Relaxed surfaces of Y3Ga5O12 (Ia-3d)

Miller indices refer to the conventional cell with roughly a = 12.3 Å. A slab's termination, or an adsorbate's site, needn't be the most stable one. Unless it was free, the lattice is the bulk crystal's, which may come from another functional.

A (100) slab with GaY7O14 beyond the crystal's formula (Ga76O194Y52, net moment 4 μB), relaxed in r2SCAN:
322
Lattice="17.3695 0 0 0 17.3695 0 0 0 28.1946" pbc="T T F"
O 3.669 0.367 7.629
Y 2.32 2.085 8.102
Y 10.867 2.173 8.148
Y 2.161 10.805 8.137
Y 10.836 10.862 8.15
O 0.823 0.389 8.318
O 9.103 0.845 8.308
O 12.625 3.483 8.302
O 3.537 3.949 8.284
O 9.53 9.092 8.302
O 0.394 9.532 8.291
O 3.924 12.151 8.325
O 12.158 12.628 8.296
O 5.893 1.162 8.88
O 15.862 3.216 8.904
O 9.803 5.84 8.906
O 3.227 7.187 8.9
O 14.509 9.796 8.899
O 7.179 11.923 8.901
O 1.072 14.48 8.896
O 11.906 15.886 8.913
O 6.9 5.008 9.2
O 16.733 6.104 9.192
O 13.675 6.889 9.187
O 6.133 8.044 9.192
O 15.546 13.661 9.19
O 7.938 14.846 9.223
O 4.882 15.555 9.164
O 14.832 16.723 9.202
Ga 4.419 0.065 9.45
Ga 7.65 1.122 9.428
Ga 14.09 3.237 9.421
Ga 3.256 5.392 9.403
Ga 9.776 7.623 9.416
Ga 16.294 9.762 9.407
Ga 5.405 11.935 9.438
Ga 11.915 14.097 9.405
Ga 1.097 16.277 9.357
Y 16.295 1.059 9.566
Y 5.454 3.311 9.573
Y 11.984 5.459 9.564
Y 1.043 7.531 9.571
Y 7.562 9.729 9.571
Y 14.119 11.973 9.566
Y 3.177 13.99 9.587
Y 9.722 16.271 9.57
O 0.895 2.722 9.739
Ga 17.235 4.372 9.663
Ga 8.618 4.507 9.678
Ga 4.409 8.514 9.671
Ga 13.174 8.61 9.669
Ga 8.488 13.115 9.675
Ga 17.258 13.147 9.671
Ga 13.108 17.223 9.677
O 11.429 0.904 9.767
O 10.287 3.441 9.757
O 2.742 9.575 9.761
O 12.112 10.288 9.758
O 9.571 11.439 9.763
O 1.592 12.103 9.751
O 3.489 1.738 9.919
O 2.853 16.257 10.098
O 14.061 1.569 10.224
O 7.67 2.784 10.227
O 1.592 5.367 10.218
O 11.451 7.655 10.208
O 5.376 10.264 10.223
O 16.327 11.437 10.201
O 10.211 14.076 10.158
O 13.753 4.553 10.695
O 4.555 5.087 10.708
O 8.47 7.961 10.698
O 16.639 8.459 10.685
O 5.059 13.26 10.702
O 13.214 13.758 10.694
O 17.207 16.609 10.695
O 7.956 17.17 10.707
Y 6.512 6.51 10.822
Y 15.204 6.492 10.804
Y 15.2 15.203 10.801
Y 6.501 15.246 10.904
Ga 10.857 2.179 11.04
Ga 2.166 10.83 11.04
Ga 10.842 10.861 11.036
Ga 2.127 2.23 11.053
O 5.076 17.126 11.311
O 16.606 4.578 11.437
O 8.437 5.12 11.449
O 4.589 7.922 11.445
O 13.795 8.435 11.437
O 17.118 13.777 11.439
O 13.276 16.594 11.444
O 7.906 13.287 11.457
O 16.347 1.537 11.871
O 5.393 2.814 11.877
O 11.477 5.374 11.86
O 1.546 7.656 11.864
O 7.657 10.238 11.866
O 14.049 11.479 11.86
O 2.774 14.051 11.862
O 10.227 16.331 11.866
O 1.76 0.831 12.2
O 9.524 1.768 12.215
O 12.192 2.577 12.212
O 10.45 9.526 12.212
O 0.827 10.45 12.21
O 3.499 11.264 12.204
O 11.245 12.207 12.203
O 2.547 3.536 12.257
Ga 5.423 1.091 12.539
Ga 13.065 4.341 12.543
Ga 8.686 8.646 12.548
Ga 17.325 8.677 12.541
Ga 13.02 13.069 12.539
Y 3.276 16.29 12.537
Ga 8.645 0.014 12.553
Y 14.137 1.063 12.568
Ga 16.278 3.227 12.625
Y 7.578 3.279 12.577
Ga 4.342 4.384 12.551
Y 1.072 5.431 12.573
Ga 9.796 5.434 12.627
Ga 3.23 7.596 12.627
Y 11.962 7.582 12.567
Y 5.445 9.746 12.572
Ga 14.112 9.792 12.618
Ga 7.596 11.917 12.631
Y 16.262 11.955 12.571
Ga 4.379 13.028 12.55
Ga 1.093 14.124 12.634
Y 9.75 14.126 12.574
Ga 11.915 16.283 12.622
Ga 0.008 17.328 12.55
O 6.106 5.174 12.898
O 13.846 6.102 12.888
O 16.538 6.925 12.88
O 6.926 7.87 12.898
O 14.785 13.845 12.886
O 5.161 14.806 12.897
O 7.845 15.615 12.894
O 15.616 16.538 12.867
O 7.128 1.074 13.24
O 14.558 3.243 13.257
O 3.259 5.887 13.273
O 9.778 7.154 13.262
O 15.83 9.776 13.255
O 5.875 11.94 13.261
O 11.936 14.566 13.267
O 1.097 15.837 13.27
O 12.304 0.257 13.811
O 4.101 0.702 13.77
O 0.247 3.606 13.817
O 9.415 4.089 13.816
O 3.616 8.946 13.813
O 12.768 9.416 13.809
O 8.943 12.302 13.819
O 0.721 12.772 13.818
Y 2.171 2.164 14.097
Y 10.856 2.182 14.097
Ga 6.517 6.517 14.104
Ga 15.195 6.517 14.091
Y 2.171 10.851 14.097
Y 10.856 10.854 14.097
Ga 6.51 15.201 14.121
Ga 15.202 15.201 14.074
O 9.408 0.257 14.383
O 0.242 0.702 14.425
O 4.095 3.606 14.378
O 12.297 4.089 14.378
O 0.726 8.946 14.381
O 8.944 9.416 14.386
O 12.769 12.302 14.376
O 3.621 12.772 14.377
O 7.154 3.243 14.937
O 1.084 5.887 14.921
O 11.934 7.154 14.932
O 5.882 9.776 14.939
O 15.837 11.94 14.934
O 9.776 14.566 14.928
O 3.245 15.837 14.925
O 14.584 1.074 14.955
O 15.606 5.174 15.297
O 7.866 6.102 15.307
O 5.173 6.925 15.314
O 14.786 7.87 15.296
O 6.927 13.845 15.309
O 16.551 14.806 15.297
O 13.867 15.615 15.301
O 6.096 16.538 15.328
Ga 13.067 0.014 15.641
Y 7.575 1.063 15.627
Ga 5.433 3.227 15.569
Y 14.134 3.279 15.618
Ga 0.001 4.384 15.643
Y 3.271 5.431 15.622
Ga 11.916 5.434 15.568
Ga 1.112 7.596 15.568
Y 9.749 7.582 15.627
Ga 13.026 8.646 15.647
Y 16.267 9.746 15.623
Ga 7.6 9.792 15.577
Ga 14.116 11.917 15.564
Y 5.45 11.955 15.623
Ga 17.333 13.028 15.645
Ga 3.25 14.124 15.561
Y 11.961 14.126 15.62
Ga 9.797 16.283 15.573
Ga 4.334 17.328 15.644
Ga 16.289 1.091 15.656
Ga 8.647 4.341 15.652
Ga 4.387 8.677 15.654
Ga 8.692 13.069 15.656
Y 1.067 16.29 15.658
O 1.795 3.536 15.937
O 2.582 0.831 15.994
O 12.187 1.768 15.979
O 9.52 2.577 15.982
O 11.262 9.526 15.983
O 3.515 10.45 15.984
O 0.843 11.264 15.99
O 10.467 12.207 15.992
O 5.365 1.537 16.324
O 16.319 2.814 16.318
O 10.235 5.374 16.334
O 2.796 7.656 16.331
O 14.055 10.238 16.328
O 7.663 11.479 16.335
O 1.568 14.051 16.332
O 11.485 16.331 16.329
O 13.275 5.12 16.746
O 17.123 7.922 16.749
O 13.806 13.287 16.738
O 5.106 4.578 16.758
O 7.917 8.435 16.758
O 4.594 13.777 16.755
O 8.436 16.594 16.75
O 16.636 17.126 16.883
Ga 2.216 2.23 17.141
Ga 10.855 2.179 17.155
Ga 2.177 10.83 17.155
Ga 10.87 10.861 17.159
Y 15.211 15.246 17.291
Y 6.508 6.492 17.391
Y 15.2 6.51 17.373
Y 6.512 15.203 17.394
O 7.958 4.553 17.499
O 17.157 5.087 17.486
O 13.242 7.961 17.497
O 5.073 8.459 17.51
O 16.653 13.26 17.493
O 8.497 13.758 17.501
O 4.505 16.609 17.5
O 13.756 17.17 17.487
O 7.651 1.569 17.971
O 14.041 2.784 17.967
O 2.75 5.367 17.977
O 10.261 7.655 17.987
O 16.336 10.264 17.971
O 5.385 11.437 17.993
O 11.501 14.076 18.037
O 1.489 16.257 18.096
O 0.854 1.738 18.275
O 10.283 0.904 18.427
O 11.425 3.441 18.437
O 1.6 9.575 18.433
O 9.6 10.288 18.437
O 12.141 11.439 18.431
O 2.751 12.103 18.444
O 3.447 2.722 18.456
Ga 4.477 4.372 18.531
Ga 13.094 4.507 18.517
Ga 17.303 8.514 18.523
Ga 8.538 8.61 18.525
Ga 4.454 13.147 18.524
Ga 13.224 13.115 18.519
Ga 8.604 17.223 18.518
Y 5.417 1.059 18.629
Y 16.258 3.311 18.621
Y 9.728 5.459 18.63
Y 3.3 7.531 18.624
Y 14.149 9.729 18.623
Y 7.593 11.973 18.628
Y 1.165 13.99 18.607
Y 11.99 16.271 18.625
Ga 17.293 0.065 18.745
Ga 14.062 1.122 18.767
Ga 7.622 3.237 18.774
Ga 1.086 5.392 18.791
Ga 11.936 7.623 18.779
Ga 5.418 9.762 18.788
Ga 16.307 11.935 18.757
Ga 9.797 14.097 18.79
Ga 3.246 16.277 18.838
O 14.812 5.008 18.994
O 4.979 6.104 19.002
O 8.037 6.889 19.008
O 15.579 8.044 19.003
O 6.166 13.661 19.004
O 13.774 14.846 18.971
O 16.829 15.555 19.03
O 6.88 16.723 18.993
O 15.819 1.162 19.314
O 5.85 3.216 19.291
O 11.908 5.84 19.289
O 1.116 7.187 19.294
O 7.203 9.796 19.295
O 14.533 11.923 19.293
O 3.27 14.48 19.299
O 9.806 15.886 19.282
O 3.519 0.389 19.877
O 12.609 0.845 19.886
O 9.086 3.483 19.893
O 0.805 3.949 19.911
O 12.182 9.092 19.892
O 3.949 9.532 19.904
O 0.418 12.151 19.87
O 9.553 12.628 19.899
Y 10.845 2.173 20.046
Y 10.876 10.862 20.044
Y 2.022 2.085 20.092
Y 2.181 10.805 20.058
O 0.673 0.367 20.565

A (100) slab with Ga5YO12 beyond the crystal's formula (Ga80O192Y46), relaxed in r2SCAN:
318
Lattice="17.3695 0 0 0 17.3695 0 0 0 28.1946" pbc="T T F"
O 8.982 3.608 7.726
O 17.083 8.623 8.036
Y 10.618 2.346 8.054
O 4.358 4.671 8.073
O 0.327 0.014 8.214
O 12.388 12.926 8.211
O 9.077 0.729 8.319
O 12.554 3.594 8.308
Ga 5.526 6.056 8.291
Ga 15.72 7.485 8.299
O 9.136 8.889 8.277
O 15.774 3.261 8.844
O 5.881 1.083 8.862
O 3.259 7.058 8.886
O 14.044 7.315 8.89
O 11.885 15.947 8.922
O 9.755 5.892 8.974
O 5.855 7.698 8.951
O 6.887 11.935 9.012
O 1.205 14.397 9
O 16.553 6.085 9.135
O 14.798 10.025 9.075
O 6.837 5.133 9.159
O 8.048 14.759 9.212
O 5.025 15.679 9.229
O 15.571 13.437 9.336
O 14.753 16.696 9.26
Ga 7.633 1.089 9.387
Ga 14.019 3.286 9.382
Ga 8.616 4.385 9.406
Ga 3.212 5.297 9.447
Ga 9.774 7.667 9.42
Ga 16.595 9.928 9.375
O 3.305 12.011 9.411
Y 13.877 12.008 9.449
Ga 11.901 14.176 9.393
Ga 1.024 16.238 9.408
Y 16.279 1.073 9.516
Y 7.67 9.87 9.528
Ga 4.445 0.081 9.645
Y 5.422 3.147 9.594
Ga 17.192 4.217 9.636
Y 11.78 5.308 9.612
Y 1.172 7.544 9.584
O 0.396 11.351 9.589
Ga 17.34 13.168 9.566
Y 3.375 14.253 9.605
Y 9.762 16.329 9.562
Ga 4.234 8.506 9.717
Ga 13.166 8.819 9.691
Ga 5.162 11.796 9.729
Ga 8.42 12.979 9.67
Ga 13.022 17.284 9.69
O 11.359 0.921 9.755
O 3.604 1.804 9.839
O 12.25 10.41 9.845
O 0.69 2.554 9.882
O 2.535 9.303 9.867
O 9.338 11.343 9.867
O 10.401 3.524 9.965
O 1.475 5.254 9.969
O 11.58 7.628 10.046
O 2.745 16.436 10.102
O 14.014 1.598 10.173
O 7.609 2.797 10.167
O 5.376 10.008 10.176
O 10.19 14.065 10.159
O 13.741 4.666 10.666
O 4.495 5.006 10.74
O 8.42 7.965 10.746
O 16.753 8.566 10.676
Ga 2.227 10.917 10.684
O 13.178 13.822 10.743
O 7.954 17.173 10.715
O 5.151 13.331 10.775
O 17.14 16.541 10.756
Ga 2.149 2.142 10.892
Ga 10.805 10.881 10.87
Y 15.166 15.164 10.873
Y 6.524 15.252 10.9
Ga 10.904 2.145 11.056
Y 6.618 6.518 11.057
Y 15.18 6.467 11.057
O 8.409 5.079 11.347
O 16.604 4.605 11.413
O 13.817 8.395 11.419
O 17.178 13.629 11.411
O 5.08 17.149 11.433
O 4.618 7.837 11.464
O 7.909 13.301 11.475
O 13.26 16.631 11.453
O 14.191 11.502 11.829
O 2.782 14.117 11.823
O 16.285 1.516 11.889
O 5.428 2.804 11.928
O 11.475 5.426 11.907
O 1.558 7.514 11.895
O 7.586 10.236 11.922
O 10.237 16.319 11.87
O 0.899 10.527 12.148
O 3.508 11.26 12.13
O 1.782 0.829 12.187
O 9.531 1.762 12.219
O 2.535 3.497 12.181
O 10.446 9.532 12.155
O 11.246 12.178 12.16
O 12.226 2.582 12.251
Y 7.629 3.249 12.53
Ga 0.051 8.761 12.499
Ga 4.332 13.049 12.523
Ga 13.015 13.052 12.523
Ga 0.004 17.333 12.526
Ga 8.667 0.001 12.552
Ga 5.437 1.104 12.644
Y 14.122 1.067 12.582
Ga 16.279 3.21 12.595
Ga 4.323 4.319 12.554
Ga 13.045 4.347 12.58
Y 1.094 5.36 12.594
Ga 9.743 5.45 12.564
Y 11.925 7.627 12.568
Ga 8.691 8.71 12.557
Y 5.404 9.74 12.587
Ga 14.142 9.811 12.576
Ga 7.593 11.928 12.637
Ga 1.11 14.122 12.607
Y 9.76 14.111 12.561
Y 3.256 16.32 12.579
Ga 11.917 16.267 12.638
Ga 3.243 7.559 12.655
Y 16.286 11.995 12.724
O 16.53 6.945 12.848
O 6.104 5.193 12.891
O 13.852 6.109 12.911
O 6.921 7.879 12.941
O 14.801 13.85 12.908
O 5.147 14.825 12.907
O 7.863 15.619 12.897
O 15.592 16.537 12.883
O 15.86 9.779 13.246
O 5.855 11.949 13.249
O 7.16 1.083 13.273
O 14.569 3.289 13.252
O 3.275 5.842 13.31
O 9.753 7.165 13.256
O 11.942 14.552 13.28
O 1.084 15.827 13.266
O 12.281 0.252 13.818
O 4.088 0.726 13.831
O 0.24 3.588 13.806
O 9.404 4.112 13.78
O 3.599 8.926 13.834
O 12.782 9.429 13.772
O 8.937 12.286 13.841
O 0.76 12.816 13.862
Y 2.171 2.141 14.097
Y 10.856 2.172 14.097
Ga 6.488 6.524 14.108
Ga 15.224 6.524 14.086
Y 2.171 10.888 14.097
Y 10.856 10.876 14.097
Ga 6.51 15.213 14.093
Ga 15.202 15.213 14.102
O 3.582 12.816 14.333
O 9.431 0.252 14.377
O 0.254 0.726 14.363
O 4.102 3.588 14.389
O 12.308 4.112 14.415
O 0.744 8.926 14.361
O 8.929 9.429 14.423
O 12.775 12.286 14.354
O 14.552 1.083 14.921
O 7.143 3.289 14.943
O 1.067 5.842 14.885
O 11.959 7.165 14.939
O 5.852 9.779 14.949
O 15.857 11.949 14.946
O 9.77 14.552 14.914
O 3.259 15.827 14.928
O 15.608 5.193 15.304
O 7.86 6.109 15.284
O 5.182 6.945 15.347
O 14.791 7.879 15.254
O 6.91 13.85 15.287
O 16.565 14.825 15.287
O 13.849 15.619 15.298
O 6.12 16.537 15.311
Ga 1.099 7.559 15.54
Y 5.426 11.995 15.471
Ga 13.045 0.001 15.643
Y 7.59 1.067 15.612
Ga 16.275 1.104 15.551
Ga 5.433 3.21 15.599
Ga 0.02 4.319 15.64
Ga 8.667 4.347 15.615
Y 3.248 5.36 15.601
Ga 11.969 5.45 15.63
Y 9.786 7.627 15.626
Ga 13.021 8.71 15.637
Y 16.308 9.74 15.608
Ga 7.57 9.811 15.619
Ga 14.118 11.928 15.557
Ga 3.233 14.122 15.587
Y 11.952 14.111 15.634
Y 1.086 16.32 15.616
Ga 9.795 16.267 15.556
Y 14.083 3.249 15.664
Ga 4.291 8.761 15.695
Ga 0.01 13.049 15.672
Ga 8.697 13.052 15.672
Ga 4.338 17.333 15.669
O 9.486 2.582 15.943
O 2.561 0.829 16.008
O 12.181 1.762 15.975
O 1.807 3.497 16.013
O 11.265 9.532 16.04
O 3.444 10.527 16.046
O 10.466 12.178 16.035
O 0.834 11.26 16.065
O 5.427 1.516 16.306
O 16.284 2.804 16.266
O 10.237 5.426 16.287
O 2.785 7.514 16.3
O 14.126 10.236 16.273
O 11.475 16.319 16.324
O 7.521 11.502 16.365
O 1.56 14.117 16.372
O 17.094 7.837 16.73
O 13.803 13.301 16.72
O 8.452 16.631 16.742
O 5.108 4.605 16.782
O 13.303 5.079 16.847
O 7.895 8.395 16.775
O 4.534 13.629 16.783
O 16.632 17.149 16.761
Ga 10.808 2.145 17.139
Y 6.532 6.467 17.138
Y 15.094 6.518 17.138
Ga 2.194 2.142 17.302
Ga 10.907 10.881 17.325
Y 6.546 15.164 17.322
Y 15.188 15.252 17.295
O 13.292 7.965 17.448
O 16.561 13.331 17.42
O 4.572 16.541 17.438
O 7.971 4.666 17.528
O 17.217 5.006 17.455
O 4.959 8.566 17.518
Ga 2.115 10.917 17.511
O 8.534 13.822 17.451
O 13.758 17.173 17.48
O 7.698 1.598 18.021
O 14.103 2.797 18.027
O 16.336 10.008 18.018
O 11.522 14.065 18.035
O 10.132 7.628 18.148
O 1.598 16.436 18.093
O 11.311 3.524 18.23
O 2.868 5.254 18.225
O 3.653 2.554 18.313
O 1.807 9.303 18.327
O 9.461 10.41 18.349
O 12.374 11.343 18.328
O 10.353 0.921 18.44
O 0.738 1.804 18.356
Ga 17.267 0.081 18.549
Ga 0.108 8.506 18.478
Ga 8.546 8.819 18.504
Ga 16.55 11.796 18.466
Ga 13.292 12.979 18.524
Ga 8.69 17.284 18.505
Y 16.29 3.147 18.601
Ga 4.519 4.217 18.559
Y 9.932 5.308 18.582
Y 3.17 7.544 18.61
O 3.946 11.351 18.606
Ga 4.372 13.168 18.628
Y 0.968 14.253 18.59
Y 11.95 16.329 18.633
Y 5.433 1.073 18.679
Ga 1.13 5.297 18.747
Y 14.042 9.87 18.666
Y 7.835 12.008 18.745
Ga 14.079 1.089 18.808
Ga 7.693 3.286 18.812
Ga 13.096 4.385 18.789
Ga 11.938 7.667 18.775
Ga 5.117 9.928 18.82
O 1.037 12.011 18.784
Ga 9.811 14.176 18.801
Ga 3.318 16.238 18.787
O 6.141 13.437 18.859
O 6.958 16.696 18.934
O 14.875 5.133 19.035
O 13.664 14.759 18.983
O 16.687 15.679 18.965
O 5.159 6.085 19.059
O 6.914 10.025 19.12
O 11.957 5.892 19.221
O 15.857 7.698 19.244
O 14.825 11.935 19.182
O 3.138 14.397 19.195
O 15.83 1.083 19.332
O 1.083 7.058 19.309
O 7.668 7.315 19.305
O 9.827 15.947 19.272
O 5.938 3.261 19.351
O 12.635 0.729 19.876
O 9.158 3.594 19.887
Ga 16.186 6.056 19.904
Ga 5.992 7.485 19.896
O 12.576 8.889 19.917
O 4.015 0.014 19.98
O 9.323 12.926 19.984
Y 11.094 2.346 20.141
O 17.354 4.671 20.121
O 4.629 8.623 20.158
O 12.729 3.608 20.469

A (100) slab with Ga5YO12 beyond the crystal's formula (Ga80O192Y46, net moment 6 μB), relaxed in r2SCAN:
318
Lattice="17.3695 0 0 0 17.3695 0 0 0 28.1946" pbc="T T F"
O 8.958 3.651 7.681
O 17.078 8.617 8.036
Y 10.719 2.339 8.094
O 4.37 4.664 8.071
O 9.05 8.821 8.232
O 12.383 12.921 8.198
O 0.4 17.366 8.168
O 9.106 0.819 8.327
O 12.573 3.603 8.306
Ga 5.542 6.043 8.293
Ga 15.712 7.483 8.303
O 15.784 3.255 8.846
O 5.895 1.078 8.857
O 9.761 5.836 8.937
O 3.248 7.057 8.881
O 14.033 7.295 8.891
O 11.917 15.98 8.912
O 5.848 7.68 8.964
O 6.884 11.932 8.993
O 1.204 14.4 8.999
O 16.549 6.083 9.141
O 14.788 10.009 9.058
O 8.225 14.708 9.148
O 6.85 5.122 9.165
O 15.573 13.423 9.34
Ga 11.908 14.189 9.33
O 5.077 15.651 9.258
O 14.807 16.69 9.26
Ga 7.637 1.084 9.394
Ga 14.034 3.306 9.4
Ga 3.214 5.3 9.436
Ga 9.74 7.641 9.354
Ga 16.582 9.929 9.37
O 3.309 12.016 9.411
Y 13.843 12.014 9.408
Ga 8.617 4.398 9.486
Y 7.694 9.828 9.479
Ga 1.045 16.207 9.474
Ga 4.476 0.042 9.647
Y 16.227 1.074 9.582
Y 5.412 3.136 9.6
Ga 17.21 4.197 9.633
Y 11.8 5.35 9.616
Y 1.165 7.544 9.58
O 0.397 11.343 9.584
Ga 17.337 13.158 9.566
Y 3.408 14.258 9.603
Y 9.845 16.409 9.582
Ga 4.228 8.504 9.716
Ga 13.159 8.811 9.684
Ga 5.164 11.781 9.73
Ga 8.411 12.902 9.672
Ga 13.093 17.281 9.683
O 11.402 0.946 9.755
O 3.617 1.774 9.843
O 0.702 2.51 9.847
O 10.398 3.517 9.938
O 2.531 9.3 9.867
O 12.259 10.395 9.866
O 9.35 11.321 9.872
O 1.475 5.237 9.952
O 11.557 7.618 10.016
O 10.164 14.133 10.143
O 2.749 16.436 10.114
O 14.028 1.629 10.193
O 7.618 2.803 10.155
O 5.376 9.996 10.169
O 13.743 4.68 10.672
O 4.491 5.001 10.733
O 16.747 8.565 10.677
Ga 2.232 10.919 10.677
O 13.155 13.84 10.73
O 17.142 16.573 10.747
O 7.966 17.153 10.698
O 8.427 7.942 10.751
O 5.168 13.317 10.782
Y 15.154 15.149 10.838
Ga 2.155 2.127 10.887
Ga 10.814 10.874 10.871
Y 6.52 15.236 10.923
Ga 10.909 2.159 11.064
Y 6.611 6.539 11.06
Y 15.191 6.476 11.061
O 16.616 4.593 11.407
O 8.415 5.079 11.362
O 13.813 8.388 11.416
O 17.19 13.639 11.409
O 5.098 17.144 11.444
O 4.615 7.835 11.466
O 7.91 13.307 11.459
O 13.265 16.645 11.457
O 14.184 11.51 11.833
O 2.795 14.12 11.825
O 16.286 1.524 11.899
O 5.43 2.805 11.926
O 11.471 5.431 11.9
O 1.556 7.511 11.891
O 7.587 10.236 11.925
O 10.249 16.348 11.875
O 0.903 10.529 12.146
O 3.514 11.257 12.13
O 1.78 0.826 12.193
O 9.528 1.772 12.208
O 2.531 3.492 12.171
O 10.451 9.533 12.167
O 11.237 12.192 12.153
O 12.222 2.598 12.255
Y 7.62 3.26 12.549
Ga 4.317 4.323 12.547
Ga 8.691 8.716 12.549
Ga 0.051 8.77 12.496
Ga 4.341 13.042 12.524
Ga 13.01 13.056 12.504
Ga 0.006 17.33 12.538
Ga 8.667 0.005 12.552
Ga 5.438 1.106 12.644
Y 14.121 1.07 12.587
Ga 16.281 3.218 12.606
Ga 13.046 4.36 12.581
Y 1.094 5.364 12.596
Ga 9.749 5.462 12.579
Y 11.918 7.647 12.565
Y 5.409 9.745 12.584
Ga 14.138 9.815 12.566
Ga 7.601 11.929 12.634
Ga 1.121 14.114 12.609
Y 9.76 14.119 12.564
Y 3.26 16.319 12.579
Ga 11.928 16.273 12.642
Ga 3.24 7.563 12.656
Y 16.276 12.002 12.715
O 16.537 6.939 12.85
O 6.102 5.193 12.887
O 13.855 6.11 12.915
O 6.916 7.881 12.942
O 14.798 13.857 12.897
O 5.164 14.827 12.902
O 7.869 15.626 12.904
O 15.596 16.549 12.885
O 15.859 9.781 13.238
O 7.165 1.091 13.265
O 14.569 3.295 13.257
O 3.272 5.842 13.306
O 9.751 7.17 13.268
O 5.864 11.953 13.256
O 11.938 14.561 13.28
O 1.085 15.824 13.266
O 12.282 0.266 13.821
O 4.088 0.73 13.829
O 0.243 3.591 13.814
O 9.407 4.117 13.783
O 3.599 8.925 13.837
O 12.785 9.434 13.769
O 8.939 12.304 13.838
O 0.757 12.816 13.864
Y 2.171 2.142 14.097
Y 10.856 2.175 14.097
Ga 6.485 6.527 14.107
Ga 15.227 6.527 14.088
Y 2.171 10.888 14.097
Y 10.856 10.888 14.097
Ga 6.514 15.217 14.106
Ga 15.198 15.217 14.088
O 3.585 12.816 14.331
O 9.43 0.266 14.373
O 0.255 0.73 14.366
O 4.1 3.591 14.38
O 12.305 4.117 14.412
O 0.743 8.925 14.358
O 8.927 9.434 14.425
O 12.773 12.304 14.356
O 14.547 1.091 14.929
O 7.143 3.295 14.938
O 1.07 5.842 14.889
O 11.961 7.17 14.927
O 15.848 11.953 14.939
O 9.774 14.561 14.915
O 3.258 15.824 14.929
O 5.853 9.781 14.957
O 15.609 5.193 15.307
O 7.857 6.11 15.28
O 5.175 6.939 15.345
O 14.796 7.881 15.252
O 6.914 13.857 15.298
O 16.548 14.827 15.293
O 13.843 15.626 15.291
O 6.116 16.549 15.31
Ga 1.103 7.563 15.539
Y 5.436 12.002 15.48
Ga 13.045 0.005 15.642
Y 7.591 1.07 15.607
Ga 16.274 1.106 15.55
Ga 5.431 3.218 15.589
Y 14.092 3.26 15.646
Ga 0.026 4.323 15.648
Ga 8.666 4.36 15.614
Y 3.249 5.364 15.598
Ga 11.963 5.462 15.615
Y 9.794 7.647 15.629
Ga 13.021 8.716 15.646
Y 16.303 9.745 15.61
Ga 7.573 9.815 15.629
Ga 14.111 11.929 15.56
Ga 3.222 14.114 15.586
Y 11.952 14.119 15.63
Y 1.082 16.319 15.616
Ga 9.783 16.273 15.553
Ga 4.291 8.77 15.699
Ga 0.002 13.042 15.671
Ga 8.702 13.056 15.691
Ga 4.336 17.33 15.657
O 9.49 2.598 15.939
O 2.562 0.826 16.002
O 12.184 1.772 15.986
O 1.811 3.492 16.023
O 11.261 9.533 16.028
O 3.439 10.529 16.049
O 10.475 12.192 16.041
O 0.828 11.257 16.065
O 5.426 1.524 16.296
O 16.282 2.805 16.269
O 10.24 5.431 16.294
O 2.786 7.511 16.303
O 14.125 10.236 16.27
O 11.463 16.348 16.32
O 7.528 11.51 16.362
O 1.547 14.12 16.369
O 17.097 7.835 16.729
O 13.802 13.307 16.736
O 8.447 16.645 16.738
O 5.096 4.593 16.787
O 13.297 5.079 16.833
O 7.899 8.388 16.778
O 4.522 13.639 16.786
O 16.614 17.144 16.751
Ga 10.803 2.159 17.131
Y 6.521 6.476 17.134
Y 15.101 6.539 17.135
Ga 2.187 2.127 17.307
Ga 10.898 10.874 17.323
Y 15.191 15.236 17.272
O 13.285 7.942 17.443
O 16.543 13.317 17.413
Y 6.558 15.149 17.356
O 4.57 16.573 17.447
O 7.969 4.68 17.522
O 17.221 5.001 17.462
O 4.965 8.565 17.518
Ga 2.111 10.919 17.518
O 8.557 13.84 17.464
O 13.746 17.153 17.497
O 7.684 1.629 18.002
O 14.094 2.803 18.04
O 16.336 9.996 18.025
O 11.548 14.133 18.052
O 1.593 16.436 18.08
O 2.867 5.237 18.243
O 10.155 7.618 18.178
O 3.641 2.51 18.347
O 11.314 3.517 18.256
O 1.812 9.3 18.327
O 9.453 10.395 18.329
O 12.362 11.321 18.322
O 10.31 0.946 18.44
O 0.725 1.774 18.352
Ga 17.236 0.042 18.548
Ga 0.115 8.504 18.478
Ga 8.552 8.811 18.51
Ga 16.548 11.781 18.464
Ga 13.301 12.902 18.522
Ga 8.619 17.281 18.511
Y 5.485 1.074 18.612
Y 16.3 3.136 18.594
Ga 4.502 4.197 18.562
Y 9.912 5.35 18.578
Y 3.177 7.544 18.615
O 3.945 11.343 18.611
Ga 4.375 13.158 18.629
Y 0.935 14.258 18.592
Y 11.867 16.409 18.613
Ga 13.094 4.398 18.708
Y 14.018 9.828 18.716
Ga 3.297 16.207 18.721
Ga 14.075 1.084 18.8
Ga 7.678 3.306 18.794
Ga 1.129 5.3 18.759
Ga 11.972 7.641 18.84
Ga 5.13 9.929 18.824
O 1.033 12.016 18.783
Y 7.868 12.014 18.787
O 6.139 13.423 18.855
Ga 9.804 14.189 18.864
O 16.635 15.651 18.937
O 6.905 16.69 18.934
O 14.862 5.122 19.03
O 13.487 14.708 19.047
O 5.163 6.083 19.054
O 6.924 10.009 19.137
O 15.864 7.68 19.23
O 14.828 11.932 19.202
O 3.139 14.4 19.195
O 15.817 1.078 19.337
O 5.928 3.255 19.349
O 11.95 5.836 19.258
O 1.095 7.057 19.314
O 7.678 7.295 19.304
O 9.795 15.98 19.283
O 12.606 0.819 19.867
O 9.139 3.603 19.889
Ga 16.17 6.043 19.902
Ga 6 7.483 19.892
O 12.662 8.821 19.962
O 9.329 12.921 19.997
O 3.942 17.366 20.027
Y 10.993 2.339 20.101
O 17.342 4.664 20.124
O 4.634 8.617 20.158
O 12.754 3.651 20.514
